Relaxed structures from a DFT study of the (41-51) twin boundary in WC-type TaN

They can include metastable forms and reference structures, such as a clean host or a free molecule. Learned potentials proposed many of the starting structures, and made any amorphous part.

One form of the boundary (48 N and 48 Ta atoms), relaxed in r2SCAN:
96
Lattice="4.1164 0 0 1.1938 9.6033 0 0 0 27.1866" pbc="T T T"
Ta 1.554 8.948 0.17
N 2.489 3.539 0.413
Ta 2.456 1.328 0.71
N 4.58 5.525 0.956
Ta 0.431 3.314 1.225
N 2.568 7.516 1.528
Ta 2.52 5.301 1.764
N 4.666 9.494 2.096
Ta 4.62 7.291 2.337
N 1.441 1.861 2.612
Ta 2.614 9.257 2.937
N 3.534 3.844 3.124
Ta 3.498 1.646 3.424
N 1.502 5.847 3.662
Ta 1.478 3.635 3.935
N 3.644 7.823 4.283
Ta 3.55 5.595 4.463
N 0.429 0.164 4.899
Ta 1.571 7.578 5.067
N 2.449 2.22 5.32
Ta 3.696 9.588 5.83
N 4.568 4.166 5.866
Ta 0.447 2.023 6.036
N 2.557 6.084 6.328
Ta 2.425 3.961 6.867
Ta 4.585 5.99 7.004
N 3.597 0.92 7.513
N 2.838 8.754 8.08
Ta 1.567 1.278 8.373
N 4.872 6.778 8.799
Ta 4.88 8.902 8.784
N 2.86 4.746 9.094
Ta 2.813 6.942 9.409
N 0.783 2.696 9.77
Ta 0.778 4.892 9.856
N 2.745 0.748 10.23
Ta 2.82 2.969 10.424
N 1.837 8.365 10.762
Ta 0.686 0.972 11.051
N 3.852 6.372 11.279
Ta 3.897 8.59 11.573
N 1.784 4.388 11.813
Ta 1.801 6.598 12.096
N 3.795 2.412 12.39
Ta 3.834 4.616 12.627
N 1.7 0.427 12.951
Ta 1.742 2.64 13.197
N 4.912 8.049 13.481
Ta 3.756 0.655 13.763
N 2.821 6.064 14.006
Ta 2.854 8.275 14.303
N 0.73 4.079 14.549
Ta 4.879 6.29 14.818
N 2.742 2.087 15.122
Ta 2.79 4.303 15.357
N 0.644 0.109 15.689
Ta 0.69 2.313 15.93
N 3.869 7.743 16.205
Ta 2.696 0.346 16.531
N 1.776 5.759 16.717
Ta 1.813 7.958 17.017
N 3.808 3.756 17.256
Ta 3.832 5.968 17.529
N 1.667 1.781 17.876
Ta 1.76 4.008 18.056
N 4.881 9.439 18.493
Ta 3.739 2.025 18.661
N 2.861 7.383 18.913
Ta 1.615 0.015 19.423
N 0.743 5.437 19.459
Ta 4.864 7.581 19.629
N 2.753 3.519 19.922
Ta 2.885 5.643 20.46
Ta 0.725 3.613 20.597
N 1.713 8.683 21.106
N 2.472 0.849 21.673
Ta 3.743 8.326 21.966
Ta 0.431 0.702 22.377
N 0.438 2.825 22.392
N 2.45 4.858 22.688
Ta 2.497 2.661 23.003
Ta 4.533 4.712 23.449
N 4.527 6.907 23.363
N 2.566 8.855 23.823
Ta 2.49 6.634 24.017
N 3.473 1.239 24.356
Ta 4.624 8.632 24.645
N 1.458 3.232 24.872
Ta 1.413 1.014 25.166
N 3.526 5.216 25.406
Ta 3.509 3.006 25.69
N 1.516 7.191 25.983
Ta 1.476 4.988 26.22
N 3.61 9.176 26.544
Ta 3.568 6.963 26.79
N 0.399 1.555 27.075

One form of the boundary (90 N and 90 Ta atoms), relaxed in r2SCAN:
180
Lattice="8.2328 0 0 -2.9226 9.6033 0 0 0 25.7004" pbc="T T T"
Ta 0.55 7.957 0.033
Ta 4.661 7.952 0.03
N 1.491 2.554 0.281
N 5.603 2.552 0.276
Ta 1.455 0.339 0.56
Ta 5.573 0.338 0.574
N -0.532 4.533 0.83
N 3.58 4.541 0.83
Ta -0.569 2.32 1.1
Ta 3.545 2.332 1.092
N 1.566 6.522 1.401
N 5.671 6.519 1.386
Ta 5.634 4.313 1.629
Ta 1.524 4.313 1.665
N -0.454 8.492 1.933
N 3.66 8.494 1.946
Ta -0.495 6.304 2.199
Ta 3.614 6.29 2.231
N 4.563 0.877 2.446
N 0.446 0.861 2.466
Ta 1.605 8.271 2.781
Ta 5.715 8.26 2.78
N 6.656 2.841 2.974
N 2.528 2.884 2.998
Ta 6.63 0.633 3.304
Ta 2.497 0.658 3.259
N 0.502 4.878 3.536
N 4.609 4.878 3.557
Ta 0.486 2.591 3.845
Ta 4.59 2.684 3.795
N -1.516 6.843 4.131
N 2.636 6.846 4.228
Ta 6.673 4.61 4.292
Ta 2.542 4.649 4.473
N 4.73 8.7 4.656
N 0.598 8.789 4.694
N 5.469 1.124 4.973
Ta 0.526 6.603 4.968
Ta 4.704 6.603 4.982
N 1.506 1.189 5.115
Ta -1.469 8.624 5.546
N -0.379 3.285 5.567
Ta 2.699 8.672 5.58
N 3.36 3.162 5.672
Ta 3.523 1.095 5.81
N 1.337 5.129 6.237
Ta 6.581 1.979 6.367
Ta 1.354 3.055 6.725
Ta 4.694 4.139 6.8
Ta -0.769 4.923 6.802
N -0.407 9.565 7.227
N 6.641 0.07 7.27
N -2.389 7.858 7.6
N 1.771 7.776 7.655
Ta 0.443 0.377 8.001
Ta 4.61 0.27 8.099
N 3.851 5.62 8.284
Ta -0.333 7.909 8.438
Ta 3.801 7.898 8.386
N -0.318 5.794 8.515
N 1.743 3.702 8.816
N 5.83 3.832 8.869
Ta 1.771 5.902 8.914
Ta 5.825 5.942 9.05
N -0.326 1.723 9.468
N 3.82 1.71 9.464
Ta -0.314 3.919 9.562
Ta 3.795 3.924 9.59
N -1.298 9.366 9.865
N 2.851 9.355 9.903
Ta 1.72 1.971 10.117
Ta 5.84 1.989 10.148
N 0.762 7.359 10.389
N 4.85 7.372 10.392
Ta 0.781 9.573 10.724
Ta 4.902 9.577 10.701
N 2.764 5.383 10.918
N -1.346 5.385 10.966
Ta -1.312 7.594 11.22
Ta 2.802 7.579 11.197
N 0.694 3.4 11.501
N 4.803 3.397 11.514
Ta 0.719 5.61 11.744
Ta 4.828 5.613 11.774
N 2.697 1.419 12.071
N 6.815 1.42 12.062
Ta 2.735 3.625 12.323
Ta 6.859 3.63 12.316
N -2.318 9.042 12.601
N 1.802 9.034 12.601
Ta 4.76 1.646 12.883
Ta 0.649 1.651 12.88
N 3.819 7.049 13.131
N -0.293 7.052 13.126
Ta -0.262 9.265 13.424
Ta 3.855 9.264 13.41
N 1.73 5.062 13.68
N 5.842 5.07 13.68
Ta 1.765 7.271 13.942
Ta 5.88 7.284 13.95
N -0.361 3.085 14.236
N 3.744 3.081 14.251
Ta -0.324 5.291 14.48
Ta 3.786 5.291 14.515
N 1.651 1.109 14.796
N 5.765 1.111 14.784
Ta 5.805 3.299 15.049
Ta 1.696 3.313 15.081
N 0.747 8.726 15.296
N 4.864 8.742 15.316
Ta -0.404 1.343 15.63
Ta 3.705 1.332 15.631
N 2.782 6.719 15.848
N -1.345 6.763 15.824
Ta 2.814 8.945 16.109
Ta -1.32 8.971 16.154
N 0.701 4.725 16.407
N 4.808 4.726 16.386
Ta 0.72 6.919 16.646
Ta 4.825 7.012 16.695
N 6.827 2.761 16.982
N 2.675 2.757 17.078
Ta -1.363 4.993 17.142
Ta 2.768 4.954 17.324
N 4.712 0.814 17.544
N 0.58 0.903 17.506
Ta 0.606 3 17.833
Ta 4.784 3.001 17.818
N -0.158 8.479 17.823
N 3.804 8.415 17.966
Ta 2.611 0.931 18.43
Ta 6.78 0.979 18.396
N 5.689 6.318 18.417
N 1.95 6.442 18.522
Ta 1.788 8.509 18.661
N 3.973 4.474 19.087
Ta -1.271 7.624 19.217
Ta 3.957 6.549 19.575
Ta 6.08 4.68 19.652
Ta 0.616 5.464 19.65
N 5.718 0.038 20.077
N -1.331 9.534 20.12
N 7.699 1.745 20.451
N 3.539 1.827 20.505
Ta 4.867 9.227 20.851
Ta 0.7 9.333 20.949
N 1.459 3.983 21.134
Ta 1.509 1.705 21.236
Ta 5.643 1.694 21.288
N 5.628 3.809 21.365
N -0.52 5.771 21.719
N 3.567 5.901 21.666
Ta 3.539 3.701 21.764
Ta -0.514 3.661 21.901
N 1.49 7.894 22.314
N 5.636 7.88 22.318
Ta 1.515 5.679 22.44
Ta 5.624 5.684 22.413
N 6.609 0.237 22.716
N 2.46 0.248 22.753
Ta -0.529 7.614 22.998
Ta 3.591 7.632 22.967
N 0.46 2.232 23.242
N 4.548 2.244 23.239
Ta 0.408 0.026 23.551
Ta 4.529 0.03 23.575
N 2.547 4.22 23.768
N 6.656 4.219 23.817
Ta 2.508 2.025 24.047
Ta 6.622 2.009 24.07
N 0.507 6.206 24.365
N 4.616 6.204 24.351
Ta 0.482 3.99 24.624
Ta 4.592 3.994 24.594
N -1.505 8.184 24.912
N 2.613 8.185 24.921
Ta -1.549 5.973 25.166
Ta 2.575 5.978 25.173
N 3.508 0.57 25.451
N 7.628 0.562 25.451

One form of the boundary (88 N and 88 Ta atoms), relaxed in r2SCAN:
176
Lattice="8.2328 0 0 -2.9226 9.6033 0 0 0 25.001" pbc="T T T"
Ta 3.685 8.96 0.136
Ta -0.417 8.965 0.171
N 0.515 3.56 0.405
N 4.621 3.565 0.417
Ta 0.477 1.351 0.672
Ta 4.594 1.351 0.696
N -1.51 5.548 0.973
N 2.614 5.547 0.977
Ta 2.572 3.341 1.237
Ta 6.679 3.334 1.221
N 0.598 7.53 1.537
N 4.701 7.513 1.526
Ta 0.551 5.325 1.788
Ta 4.657 5.318 1.801
N -1.426 9.494 2.05
N 2.676 9.499 2.041
Ta -1.459 7.286 2.364
Ta 2.647 7.285 2.374
N -0.539 1.873 2.558
N 3.588 1.901 2.599
Ta 4.722 9.273 2.822
Ta 0.635 9.289 2.875
N 1.551 3.888 3.128
N 5.654 3.882 3.139
Ta 1.538 1.677 3.382
Ta 5.653 1.679 3.421
N -0.433 5.878 3.7
N 3.647 5.857 3.803
Ta -0.525 3.631 3.88
Ta 3.601 3.651 4.049
N 1.662 7.815 4.337
N 5.764 7.751 4.299
Ta 1.591 5.598 4.533
Ta 5.703 5.636 4.517
N 6.64 0.125 4.648
N 2.543 0.251 4.749
Ta -0.365 7.626 5.239
Ta 3.701 7.655 5.242
N 0.556 2.127 5.281
N 4.487 2.175 5.282
Ta -2.385 9.569 5.342
Ta 4.657 0.101 5.492
N 6.862 4.444 5.674
N 2.396 4.086 5.804
Ta 2.451 2.05 6.317
Ta 0.422 3.976 6.444
Ta 5.598 3.232 6.56
N 0.668 8.582 6.944
N 4.765 8.695 6.973
Ta 7.64 1.365 7.288
N -1.332 6.764 7.518
N 2.808 6.766 7.465
Ta -1.372 8.876 7.782
Ta 2.719 8.897 7.846
N 4.857 4.64 8.092
N 0.676 4.785 8.245
Ta 0.705 6.908 8.198
Ta 4.826 6.886 8.155
N 2.744 2.725 8.552
N 6.767 2.759 8.659
Ta 2.777 4.921 8.731
Ta -1.396 4.952 8.861
N 0.558 0.75 9.1
N 4.753 0.686 9.244
Ta 4.741 2.906 9.394
Ta 0.675 2.957 9.36
N 3.836 8.34 9.677
N -0.286 8.356 9.655
Ta 2.689 0.968 9.864
Ta 6.753 0.952 9.981
N 1.756 6.349 10.164
N 5.849 6.361 10.182
Ta -2.357 8.57 10.458
Ta 1.757 8.563 10.497
N -0.365 4.38 10.745
N 3.743 4.375 10.706
Ta -0.32 6.592 11.001
Ta 3.791 6.578 10.976
N 1.658 2.399 11.274
N 5.76 2.403 11.313
Ta 1.699 4.607 11.542
Ta 5.808 4.606 11.558
N 3.668 0.41 11.848
N 7.798 0.417 11.847
Ta -0.398 2.63 12.112
Ta 3.705 2.618 12.106
N -1.337 8.032 12.367
N 2.78 8.021 12.381
Ta 1.625 0.643 12.636
Ta 5.727 0.638 12.671
N 0.689 6.039 12.918
N 4.795 6.043 12.906
Ta 0.716 8.252 13.196
Ta 4.833 8.253 13.173
N 2.697 4.057 13.477
N 6.82 4.056 13.474
Ta -1.368 6.269 13.721
Ta 2.738 6.263 13.737
N 0.609 2.09 14.027
N 4.712 2.074 14.038
Ta 0.653 4.286 14.301
Ta 4.759 4.279 14.289
N 2.634 0.104 14.541
N 6.736 0.109 14.55
Ta 2.663 2.318 14.875
Ta 6.769 2.318 14.865
N 1.722 7.703 15.099
N 5.849 7.73 15.059
Ta 0.589 0.33 15.322
Ta 4.675 0.314 15.376
N -0.343 5.721 15.639
N 3.759 5.715 15.628
Ta -0.343 7.924 15.921
Ta 3.772 7.926 15.882
N 5.744 3.725 16.201
N 1.663 3.746 16.303
Ta 5.835 5.972 16.38
Ta 1.71 5.952 16.549
N 3.649 1.788 16.838
N -0.454 1.853 16.8
Ta -0.393 3.968 17.018
Ta 3.719 4.005 17.033
N -1.329 9.479 17.148
N 2.767 9.352 17.25
Ta 1.61 1.948 17.743
Ta 5.675 1.978 17.739
Ta 7.696 0.034 17.842
N 0.823 7.428 17.782
N 4.754 7.476 17.781
Ta 0.653 9.503 17.992
N -1.552 5.16 18.174
N 2.914 5.517 18.305
Ta 2.859 7.553 18.818
Ta 4.888 5.627 18.944
Ta -0.288 6.371 19.061
N 4.642 1.021 19.445
N 0.545 0.908 19.473
Ta -2.33 8.238 19.788
N 2.502 2.837 19.965
N 6.642 2.839 20.018
Ta 2.591 0.707 20.347
Ta 6.682 0.727 20.282
N 0.453 4.964 20.592
Ta 0.484 2.718 20.656
Ta 4.606 2.695 20.699
N 4.634 4.819 20.745
N 2.566 6.878 21.052
Ta 2.533 4.682 21.232
N -1.457 6.844 21.159
Ta 6.706 4.651 21.362
N 4.752 8.853 21.601
N 0.557 8.918 21.744
Ta 4.636 6.646 21.86
Ta 0.569 6.698 21.894
N 5.596 1.247 22.155
N 1.474 1.263 22.177
Ta 2.621 8.635 22.365
Ta -1.443 8.651 22.482
N -0.539 3.243 22.682
N 3.554 3.255 22.665
Ta 3.553 1.04 22.997
Ta 7.667 1.034 22.958
N 1.568 5.228 23.206
N 5.675 5.223 23.245
Ta 1.519 3.026 23.476
Ta 5.63 3.011 23.502
N -0.449 7.2 23.813
N 3.652 7.205 23.774
Ta 3.611 4.996 24.042
Ta -0.497 4.997 24.059
N -2.487 9.186 24.347
N 1.642 9.193 24.348
Ta 1.605 6.986 24.606
Ta 5.709 6.973 24.613
N 2.531 1.583 24.882
N 6.647 1.571 24.868

One form of the boundary (46 N and 46 Ta atoms), relaxed in r2SCAN:
92
Lattice="4.1164 0 0 1.1938 9.6033 0 0 0 26.2473" pbc="T T T"
Ta 4.191 1.014 0.247
N 2.198 5.2 0.487
Ta 2.165 2.995 0.788
N 4.301 7.185 1.03
Ta 4.265 4.974 1.314
N 2.274 9.173 1.596
Ta 2.24 6.96 1.852
N 3.172 1.554 2.163
Ta 4.324 8.942 2.412
N 1.158 3.53 2.689
Ta 1.107 1.327 2.974
N 3.266 5.513 3.201
Ta 3.217 3.316 3.531
N 1.247 7.503 3.726
Ta 1.227 5.289 4.049
N 3.302 9.492 4.342
Ta 3.286 7.28 4.589
N 4.162 1.893 4.988
Ta 1.241 9.194 5.163
N 2.178 3.804 5.415
Ta 2.095 1.739 5.631
N 4.308 5.844 5.681
Ta 4.224 3.867 6.364
Ta 1.118 6.847 7.121
N 1.215 8.859 7.334
Ta 4.153 1.302 7.426
N 3.197 6.952 7.811
Ta 3.255 9.005 7.989
N 1.024 4.938 8.141
N 3.21 3.075 8.668
Ta 3.094 5.274 8.955
N 1.03 0.999 9.304
Ta 1.078 3.276 9.435
N 4.159 8.735 9.928
Ta 3.066 1.276 10.091
N 2.188 6.672 10.451
Ta 2.153 8.885 10.667
N 4.156 4.732 10.844
Ta 4.209 6.942 11.177
N 2.063 2.736 11.414
Ta 2.105 4.946 11.699
N 4.081 0.756 12.003
Ta 4.125 2.964 12.237
N 3.179 8.362 12.559
Ta 2.022 0.978 12.809
N 1.081 6.383 13.087
Ta 1.119 8.589 13.37
N 3.112 4.403 13.611
Ta 3.145 6.608 13.912
N 1.01 2.419 14.154
Ta 1.045 4.629 14.437
N 3.036 0.43 14.72
Ta 3.071 2.643 14.975
N 2.139 8.049 15.287
Ta 0.986 0.661 15.536
N 4.152 6.073 15.813
Ta 4.203 8.276 16.097
N 2.044 4.09 16.325
Ta 2.093 6.287 16.655
N 4.063 2.1 16.85
Ta 4.083 4.314 17.172
N 2.008 0.111 17.465
Ta 2.024 2.324 17.713
N 1.148 7.71 18.112
Ta 4.07 0.41 18.286
N 3.132 5.8 18.539
N 1.002 3.759 18.805
Ta 3.216 7.864 18.754
Ta 1.086 5.736 19.487
Ta 4.193 2.756 20.244
N 4.095 0.744 20.458
Ta 1.157 8.302 20.549
N 2.113 2.652 20.935
Ta 2.055 0.599 21.112
N 4.286 4.665 21.264
N 2.1 6.528 21.791
Ta 2.217 4.329 22.079
N 4.28 8.604 22.427
Ta 4.232 6.327 22.559
N 1.151 0.868 23.051
Ta 2.244 8.328 23.215
N 3.122 2.932 23.574
Ta 3.157 0.718 23.791
N 1.154 4.871 23.967
Ta 1.101 2.661 24.301
N 3.247 6.867 24.537
Ta 3.205 4.657 24.823
N 1.229 8.847 25.126
Ta 1.185 6.64 25.361
N 2.131 1.241 25.683
Ta 3.288 8.626 25.933
N 4.229 3.22 26.211

One form of the boundary (46 N and 46 Ta atoms), relaxed in r2SCAN:
92
Lattice="4.1164 0 0 1.1938 9.6033 0 0 0 26.2986" pbc="T T T"
Ta 3.512 2.409 -0.002
N 1.526 6.607 0.282
Ta 1.489 4.396 0.54
N 3.627 8.589 0.841
Ta 3.588 6.384 1.097
N 0.405 0.967 1.37
Ta 1.573 8.362 1.673
N 2.496 2.943 1.9
Ta 2.46 0.748 2.183
N 4.587 4.93 2.436
Ta 0.438 2.733 2.717
N 2.583 6.919 3.017
Ta 2.514 4.688 3.25
N 4.727 8.905 3.591
Ta 4.646 6.678 3.832
N 1.41 1.328 4.089
Ta 2.67 8.708 4.493
N 3.53 3.255 4.654
Ta 3.527 1.078 4.838
N 1.511 5.134 5.129
Ta 1.391 3.014 5.627
N 3.667 7.196 5.572
Ta 3.533 5.082 5.839
N 2.473 0.126 6.376
Ta 0.502 0.32 7.202
Ta 3.814 7.851 7.563
N 3.838 5.678 7.728
N 1.809 3.657 7.986
Ta 1.758 5.826 8.331
N 3.838 1.634 8.647
Ta 3.84 3.806 8.725
N 2.873 9.27 9.059
Ta 1.762 1.893 9.316
N 4.892 7.298 9.616
Ta 4.938 9.493 9.893
N 2.794 5.295 10.168
Ta 2.842 7.516 10.416
N 0.723 3.307 10.693
Ta 0.742 5.521 10.977
N 2.735 1.333 11.255
Ta 2.774 3.537 11.509
N 1.836 8.955 11.801
Ta 0.682 1.562 12.068
N 3.855 6.969 12.336
Ta 3.891 9.179 12.614
N 1.761 4.982 12.879
Ta 1.798 7.195 13.147
N 3.784 2.996 13.432
Ta 3.822 5.207 13.689
N 1.683 1.014 13.99
Ta 1.722 3.22 14.246
N 4.905 8.636 14.52
Ta 3.737 1.242 14.822
N 2.814 6.66 15.049
Ta 2.85 8.855 15.333
N 0.723 4.673 15.585
Ta 4.872 6.87 15.867
N 2.727 2.684 16.166
Ta 2.796 4.915 16.399
N 0.584 0.698 16.74
Ta 0.665 2.926 16.982
N 3.9 8.275 17.238
Ta 2.641 0.895 17.642
N 1.781 6.348 17.803
Ta 1.783 8.525 17.987
N 3.8 4.47 18.279
N 1.643 2.407 18.721
Ta 3.92 6.59 18.776
Ta 1.777 4.522 18.988
N 2.837 9.477 19.525
Ta 4.808 9.284 20.352
Ta 1.496 1.753 20.712
N 1.472 3.925 20.878
N 3.502 5.947 21.135
Ta 3.552 3.777 21.481
N 1.473 7.969 21.796
Ta 1.471 5.797 21.874
N 2.437 0.333 22.208
Ta 3.548 7.71 22.466
N 0.418 2.305 22.766
Ta 0.372 0.11 23.042
N 2.517 4.309 23.318
Ta 2.468 2.087 23.565
N 4.587 6.296 23.842
Ta 4.569 4.082 24.126
N 2.575 8.271 24.404
Ta 2.536 6.067 24.658
N 3.474 0.648 24.951
Ta 4.629 8.042 25.217
N 1.455 2.634 25.485
Ta 1.419 0.424 25.763
N 3.549 4.622 26.028

The cleaved cell (48 N and 48 Ta atoms, net moment 0.6 μB), relaxed in r2SCAN with forces of up to 0.16 eV/Å left:
96
Lattice="4.1164 0 0 1.1938 9.6033 0 0 0 40.1866" pbc="T T F"
N 4.757 6.695 6.631
N 2.679 4.77 7.184
Ta 2.528 6.783 7.163
N 0.642 2.758 7.688
Ta 4.725 4.909 7.776
N 2.719 0.777 8.23
Ta 2.695 2.94 8.298
N 1.934 8.337 8.64
Ta 0.658 0.991 8.804
N 3.824 6.354 9.181
Ta 3.913 8.625 9.369
N 1.707 4.382 9.712
Ta 1.784 6.6 9.95
N 3.746 2.398 10.24
Ta 3.776 4.608 10.511
N 1.668 0.408 10.77
Ta 1.687 2.623 11.047
N 4.883 8.049 11.307
Ta 3.717 0.645 11.59
N 2.782 6.066 11.869
Ta 2.823 8.276 12.138
N 0.686 4.071 12.415
Ta 4.841 6.291 12.671
N 2.702 2.075 12.971
Ta 2.747 4.296 13.214
N 0.608 0.104 13.532
Ta 0.65 2.304 13.777
N 3.833 7.741 14.052
Ta 2.661 0.342 14.371
N 1.737 5.757 14.57
Ta 1.776 7.954 14.861
N 3.769 3.75 15.109
Ta 3.793 5.965 15.379
N 1.629 1.775 15.726
Ta 1.721 4.004 15.907
N 4.845 9.437 16.34
Ta 3.701 2.021 16.509
N 2.823 7.383 16.76
Ta 1.578 0.011 17.269
N 0.704 5.436 17.308
Ta 4.826 7.579 17.476
N 2.714 3.517 17.774
Ta 2.846 5.643 18.31
Ta 0.686 3.614 18.446
N 1.679 8.678 18.954
N 2.439 0.846 19.517
Ta 3.71 8.323 19.814
Ta 0.398 0.7 20.223
N 0.405 2.825 20.241
N 2.417 4.856 20.54
Ta 2.464 2.66 20.85
N 4.493 6.903 21.212
Ta 4.499 4.709 21.303
N 2.532 8.852 21.668
Ta 2.457 6.631 21.871
N 3.44 1.238 22.199
Ta 4.59 8.629 22.49
N 1.425 3.234 22.722
Ta 1.38 1.015 23.009
N 3.494 5.214 23.26
Ta 3.477 3.007 23.541
N 1.483 7.184 23.831
Ta 1.444 4.985 24.081
N 3.575 9.173 24.38
Ta 3.535 6.957 24.642
N 0.365 1.561 24.913
Ta 1.52 8.946 25.191
N 2.457 3.546 25.459
Ta 2.423 1.336 25.727
N 4.548 5.52 26.01
Ta 4.514 3.319 26.275
N 2.531 7.5 26.555
Ta 2.491 5.297 26.831
N 4.63 9.488 27.087
Ta 4.588 7.278 27.375
N 1.407 1.878 27.633
Ta 2.574 9.27 27.904
N 3.497 3.857 28.195
Ta 3.464 1.646 28.446
N 1.475 5.833 28.751
Ta 1.434 3.615 29.022
N 3.611 7.828 29.25
Ta 3.529 5.616 29.581
N 0.391 0.212 29.777
Ta 1.546 7.613 30.109
N 2.455 2.175 30.327
Ta 3.641 9.584 30.622
N 4.506 4.081 30.97
Ta 0.384 1.912 31.243
N 2.393 6.112 31.539
Ta 2.429 3.936 31.667
Ta 4.198 6.742 32.232
Ta 1.89 8.871 32.872
N 3.904 8.626 33.189
Ta 2.696 1.139 33.338
N 0.604 1.217 33.556
